Relaxed structures from a DFT study of Al(MeCp)(CH3)2 adsorbed on Al/Sc-terminated Al3Sc(111)

They can include metastable forms and reference structures, such as a clean host or a free molecule. Learned potentials proposed many of the starting structures, and made any amorphous part.

A slab (Al49C8H13Sc16), relaxed in rev-vdW-DF2 with the first 32 atoms held:
86
Lattice="11.5808 0 0 -5.7904 10.0292 0 0 0 25" pbc="T T F"
Sc 0 0 6
Al 2.895 0 6
Sc 5.79 0 6
Al 8.686 0 6
Al -1.448 2.507 6
Al 1.448 2.507 6
Al 4.343 2.507 6
Al 7.238 2.507 6
Sc -2.895 5.015 6
Al 0 5.015 6
Sc 2.895 5.015 6
Al 5.79 5.015 6
Al -4.343 7.522 6
Al -1.448 7.522 6
Al 1.448 7.522 6
Al 4.343 7.522 6
Al 1.448 0.836 8.364
Al 4.343 0.836 8.364
Al 7.238 0.836 8.364
Al 10.133 0.836 8.364
Sc 0 3.343 8.364
Al 2.895 3.343 8.364
Sc 5.79 3.343 8.364
Al 8.686 3.343 8.364
Al -1.448 5.85 8.364
Al 1.448 5.85 8.364
Al 4.343 5.85 8.364
Al 7.238 5.85 8.364
Sc -2.895 8.358 8.364
Al 0 8.358 8.364
Sc 2.895 8.358 8.364
Al 5.79 8.358 8.364
Sc 2.888 1.669 10.695
Sc 8.697 1.677 10.692
Al 7.229 4.16 10.744
Sc -0.009 6.687 10.705
Al -4.327 9.171 10.746
Al 0.001 1.707 10.756
Al 5.795 1.692 10.798
Al -1.403 4.163 10.757
Al 1.441 4.18 10.791
Al 4.346 4.175 10.776
Al -2.9 6.728 10.771
Al 2.881 6.707 10.79
Sc 5.781 6.669 10.762
Al -1.464 9.185 10.801
Al 1.457 9.191 10.798
Al 4.307 9.18 10.76
Sc 0.017 0.008 13.045
Sc -2.864 5.019 13.034
Al 4.372 2.508 13.102
Al 4.308 7.619 13.145
Sc 5.799 0.022 13.23
Al 8.716 0.006 13.208
Al -1.409 2.526 13.245
Al 1.425 2.508 13.157
Al 7.288 2.538 13.173
Al 0.002 4.996 13.239
Sc 2.928 5.012 13.239
Al 1.468 7.54 13.189
Al -2.895 9.994 13.184
Al 5.862 4.929 13.269
Al -4.302 7.53 13.258
Al -1.448 7.519 13.262
H 0.884 9.684 15.304
Al 4.247 1.167 15.489
H 2.796 5.898 15.532
H 5.492 6.17 15.614
C 3.511 5.085 15.715
C 4.955 5.224 15.72
C 5.913 0.126 15.969
H 7.388 3.014 16.091
H 1.72 0.988 16.242
C 3.196 3.839 16.243
C 5.507 4.065 16.299
H -3.254 9.445 16.349
H 2.193 3.454 16.418
H 7.541 4.748 16.448
C 2.67 0.498 16.51
H 6.522 0.79 16.606
C 4.43 3.157 16.568
H -0.245 9.325 16.595
C 6.94 3.85 16.657
H 4.494 2.448 17.403
H 2.83 0.653 17.593
H 7.046 3.608 17.727

A slab (Al49C8H13Sc16), relaxed in rev-vdW-DF2 with the first 32 atoms held:
86
Lattice="11.5808 0 0 -5.7904 10.0292 0 0 0 25" pbc="T T F"
Sc 0 0 6
Al 2.895 0 6
Sc 5.79 0 6
Al 8.686 0 6
Al -1.448 2.507 6
Al 1.448 2.507 6
Al 4.343 2.507 6
Al 7.238 2.507 6
Sc -2.895 5.015 6
Al 0 5.015 6
Sc 2.895 5.015 6
Al 5.79 5.015 6
Al -4.343 7.522 6
Al -1.448 7.522 6
Al 1.448 7.522 6
Al 4.343 7.522 6
Al 1.448 0.836 8.364
Al 4.343 0.836 8.364
Al 7.238 0.836 8.364
Al 10.133 0.836 8.364
Sc 0 3.343 8.364
Al 2.895 3.343 8.364
Sc 5.79 3.343 8.364
Al 8.686 3.343 8.364
Al -1.448 5.85 8.364
Al 1.448 5.85 8.364
Al 4.343 5.85 8.364
Al 7.238 5.85 8.364
Sc -2.895 8.358 8.364
Al 0 8.358 8.364
Sc 2.895 8.358 8.364
Al 5.79 8.358 8.364
Sc 2.891 1.683 10.706
Sc 8.691 1.676 10.697
Sc -0.003 6.689 10.726
Al 2.895 6.712 10.75
Sc 5.777 6.687 10.713
Al -4.324 9.189 10.741
Al 0 1.72 10.762
Al 5.794 1.689 10.81
Al -1.441 4.174 10.776
Al 1.416 4.166 10.758
Al 4.381 4.157 10.765
Al 7.22 4.171 10.798
Al -2.905 6.715 10.792
Al -1.466 9.201 10.786
Al 1.446 9.196 10.794
Al 4.306 9.175 10.761
Sc 2.905 5.002 13.037
Sc 5.789 10.027 13.04
Al -1.478 7.511 13.128
Al -1.402 2.505 13.197
Al 4.357 2.53 13.226
Al 7.219 2.507 13.19
Sc -2.88 5.021 13.208
Al 0.033 4.956 13.19
Al 5.779 4.979 13.239
Al 1.493 7.482 13.213
Al 4.307 7.524 13.243
Al 7.216 7.54 13.17
Al -2.934 10.003 13.162
Al 2.919 10.023 13.164
Al 1.443 2.503 13.264
Sc -0.01 9.998 13.278
H 8.86 4.093 15.274
Al -2.79 6.953 15.508
H 6.255 0.627 15.618
H 2.057 8.46 15.739
C 0.123 9.628 15.799
C -2.811 4.98 15.944
C 0.974 8.46 15.866
H 0.334 5.25 16.127
H 6.312 7.446 16.182
H -4.347 8.964 16.231
C -1.135 9.274 16.275
C 0.236 7.397 16.394
C -4.291 7.884 16.441
H -1.98 9.946 16.413
H 7.83 4.817 16.498
H -1.971 4.835 16.646
H 1.857 6.007 16.637
C -1.118 7.862 16.604
C 0.764 6.049 16.758
H -1.686 7.494 17.471
H -4.159 7.765 17.533
H 0.524 5.796 17.803

A slab (Al49C8H13Sc16), relaxed in rev-vdW-DF2 with the first 32 atoms held:
86
Lattice="11.5808 0 0 -5.7904 10.0292 0 0 0 25" pbc="T T F"
Sc 0 0 6
Al 2.895 0 6
Sc 5.79 0 6
Al 8.686 0 6
Al -1.448 2.507 6
Al 1.448 2.507 6
Al 4.343 2.507 6
Al 7.238 2.507 6
Sc -2.895 5.015 6
Al 0 5.015 6
Sc 2.895 5.015 6
Al 5.79 5.015 6
Al -4.343 7.522 6
Al -1.448 7.522 6
Al 1.448 7.522 6
Al 4.343 7.522 6
Al 1.448 0.836 8.364
Al 4.343 0.836 8.364
Al 7.238 0.836 8.364
Al 10.133 0.836 8.364
Sc 0 3.343 8.364
Al 2.895 3.343 8.364
Sc 5.79 3.343 8.364
Al 8.686 3.343 8.364
Al -1.448 5.85 8.364
Al 1.448 5.85 8.364
Al 4.343 5.85 8.364
Al 7.238 5.85 8.364
Sc -2.895 8.358 8.364
Al 0 8.358 8.364
Sc 2.895 8.358 8.364
Al 5.79 8.358 8.364
Al 5.804 1.686 10.742
Sc 8.684 1.658 10.695
Sc -0.007 6.693 10.703
Sc 5.792 6.697 10.685
Al -4.316 9.193 10.745
Al -0.008 1.708 10.759
Sc 2.904 1.691 10.765
Al -1.443 4.172 10.796
Al 1.42 4.181 10.793
Al 4.347 4.183 10.78
Al 7.221 4.166 10.799
Al -2.895 6.705 10.798
Al 2.891 6.689 10.79
Al -1.486 9.178 10.771
Al 1.482 9.162 10.757
Al 4.31 9.172 10.756
Sc 0.008 10 13.035
Sc 5.788 10.008 13.043
Al 1.333 2.485 13.143
Al 5.795 5.019 13.102
Al 4.332 7.533 13.15
Al 7.232 2.446 13.188
Al 10.138 2.475 13.202
Al -0.018 4.989 13.192
Sc 8.662 4.994 13.225
Al -4.314 7.54 13.175
Al 1.461 7.528 13.227
Al 2.895 9.981 13.248
Al 4.462 2.502 13.267
Sc 2.902 4.98 13.251
Al -1.448 7.518 13.267
Al -2.885 9.991 13.259
H -2.199 4.387 15.305
H 3.27 2.23 15.504
Al 6.904 5.808 15.487
C 3.775 3.193 15.627
H 2.015 4.621 15.6
C 3.093 4.469 15.739
C 8.552 4.735 15.963
C 5.049 3.351 16.202
H 4.059 7.549 16.199
H 6.149 8.254 16.239
H 5.788 2.561 16.33
C 3.944 5.388 16.351
H -3.688 7.985 16.395
H 8.221 3.812 16.468
C 6.906 7.511 16.527
C 5.21 4.714 16.587
H -2.52 5.371 16.708
H 2.483 6.916 16.706
C 3.567 6.764 16.796
H 5.87 5 17.416
H 6.777 7.304 17.605
H 3.861 6.929 17.844

A slab (Al49C8H13Sc16), relaxed in rev-vdW-DF2 with the first 32 atoms held:
86
Lattice="11.5808 0 0 -5.7904 10.0292 0 0 0 25" pbc="T T F"
Sc 0 0 6
Al 2.895 0 6
Sc 5.79 0 6
Al 8.686 0 6
Al -1.448 2.507 6
Al 1.448 2.507 6
Al 4.343 2.507 6
Al 7.238 2.507 6
Sc -2.895 5.015 6
Al 0 5.015 6
Sc 2.895 5.015 6
Al 5.79 5.015 6
Al -4.343 7.522 6
Al -1.448 7.522 6
Al 1.448 7.522 6
Al 4.343 7.522 6
Al 1.448 0.836 8.364
Al 4.343 0.836 8.364
Al 7.238 0.836 8.364
Al 10.133 0.836 8.364
Sc 0 3.343 8.364
Al 2.895 3.343 8.364
Sc 5.79 3.343 8.364
Al 8.686 3.343 8.364
Al -1.448 5.85 8.364
Al 1.448 5.85 8.364
Al 4.343 5.85 8.364
Al 7.238 5.85 8.364
Sc -2.895 8.358 8.364
Al 0 8.358 8.364
Sc 2.895 8.358 8.364
Al 5.79 8.358 8.364
Sc 2.884 1.667 10.707
Al 5.78 1.697 10.742
Sc 8.686 1.666 10.712
Sc -0.011 6.693 10.695
Sc 5.788 6.685 10.722
Al -0.005 1.724 10.773
Al -1.44 4.173 10.794
Al 1.427 4.177 10.813
Al 4.339 4.165 10.787
Al 7.214 4.159 10.792
Al -2.896 6.701 10.781
Al 2.89 6.69 10.801
Al -4.322 9.179 10.754
Al -1.494 9.172 10.76
Al 1.476 9.177 10.755
Al 4.316 9.182 10.752
Sc 0.003 0.013 13.04
Sc 0 10.026 13.034
Al 5.81 4.989 13.121
Al -1.418 2.517 13.24
Al 1.421 2.501 13.228
Al 4.382 2.489 13.157
Al 7.236 2.47 13.173
Al 0.001 4.991 13.183
Sc 8.668 5.02 13.214
Al -4.316 7.583 13.192
Al -1.462 7.562 13.211
Al 1.432 7.554 13.167
Al 4.359 7.583 13.204
Al 2.903 9.99 13.236
Sc 2.926 5.016 13.296
Al -2.896 10.018 13.257
H -2.192 5.602 15.283
Al 6.947 4.099 15.504
H 2.093 4.96 15.626
C 3.15 5.199 15.812
H 3.152 7.458 15.77
C -2.928 5.092 15.948
C 3.708 6.53 15.898
H 6.771 7.65 16.119
H 6.036 1.721 16.219
H 7.811 1.715 16.16
C 4.106 4.297 16.272
C 6.933 2.326 16.427
H 3.966 3.225 16.398
C 5.001 6.441 16.417
H -2.327 4.367 16.522
C 5.306 5.038 16.609
H -3.232 5.903 16.634
H 5.351 8.541 16.703
C 5.887 7.585 16.782
H 6.973 2.496 17.52
H 5.912 4.734 17.475
H 6.268 7.485 17.811

A slab (Al49C8H13Sc16), relaxed in rev-vdW-DF2 with the first 32 atoms held:
86
Lattice="11.5808 0 0 -5.7904 10.0292 0 0 0 25" pbc="T T F"
Sc 0 0 6
Al 2.895 0 6
Sc 5.79 0 6
Al 8.686 0 6
Al -1.448 2.507 6
Al 1.448 2.507 6
Al 4.343 2.507 6
Al 7.238 2.507 6
Sc -2.895 5.015 6
Al 0 5.015 6
Sc 2.895 5.015 6
Al 5.79 5.015 6
Al -4.343 7.522 6
Al -1.448 7.522 6
Al 1.448 7.522 6
Al 4.343 7.522 6
Al 1.448 0.836 8.364
Al 4.343 0.836 8.364
Al 7.238 0.836 8.364
Al 10.133 0.836 8.364
Sc 0 3.343 8.364
Al 2.895 3.343 8.364
Sc 5.79 3.343 8.364
Al 8.686 3.343 8.364
Al -1.448 5.85 8.364
Al 1.448 5.85 8.364
Al 4.343 5.85 8.364
Al 7.238 5.85 8.364
Sc -2.895 8.358 8.364
Al 0 8.358 8.364
Sc 2.895 8.358 8.364
Al 5.79 8.358 8.364
Sc 2.896 1.664 10.712
Sc 8.671 1.679 10.701
Al -1.434 4.162 10.74
Sc -0.003 6.687 10.723
Sc 5.796 6.681 10.702
Al -1.462 9.171 10.737
Al 1.475 9.188 10.737
Al -0.005 1.657 10.816
Al 5.782 1.715 10.77
Al 1.428 4.178 10.785
Al 4.343 4.177 10.791
Al 7.197 4.162 10.769
Al -2.889 6.718 10.75
Al 2.896 6.719 10.801
Al -4.353 9.194 10.811
Al 4.358 9.202 10.815
Sc -2.889 5.01 13.048
Sc 0.019 10.024 13.041
Al -1.458 2.56 13.124
Al 1.446 2.567 13.09
Al -4.265 7.48 13.118
Al 4.328 7.521 13.138
Al -2.803 9.952 13.093
Al 2.87 10.001 13.127
Al 4.374 2.494 13.243
Al -0.033 4.951 13.204
Sc 2.892 5.027 13.21
Al 5.816 4.99 13.242
Al -1.438 7.519 13.215
Al 1.49 7.581 13.187
Al 7.236 2.508 13.293
Sc 0.048 0.01 13.552
H 3.721 4.484 15.365
Al 1.296 5.952 15.357
C 0.883 1.125 15.666
H 1.461 2.048 15.706
H -3.314 9.578 15.707
C -4.37 9.838 15.669
C -0.531 1.018 15.818
C 6.127 8.926 15.812
H 10.358 1.849 15.949
H 6.216 7.848 15.947
C 4.92 9.673 15.945
C 2.934 4.964 15.986
H 3.401 8.135 15.995
H 2.766 9.791 16.126
C 3.603 9.135 16.409
H -0.692 7.173 16.501
H 2.549 4.154 16.63
H 3.477 5.671 16.636
C 0.211 6.651 16.849
H -0.102 5.831 17.515
H 0.806 7.358 17.451
H 3.605 9.049 17.509
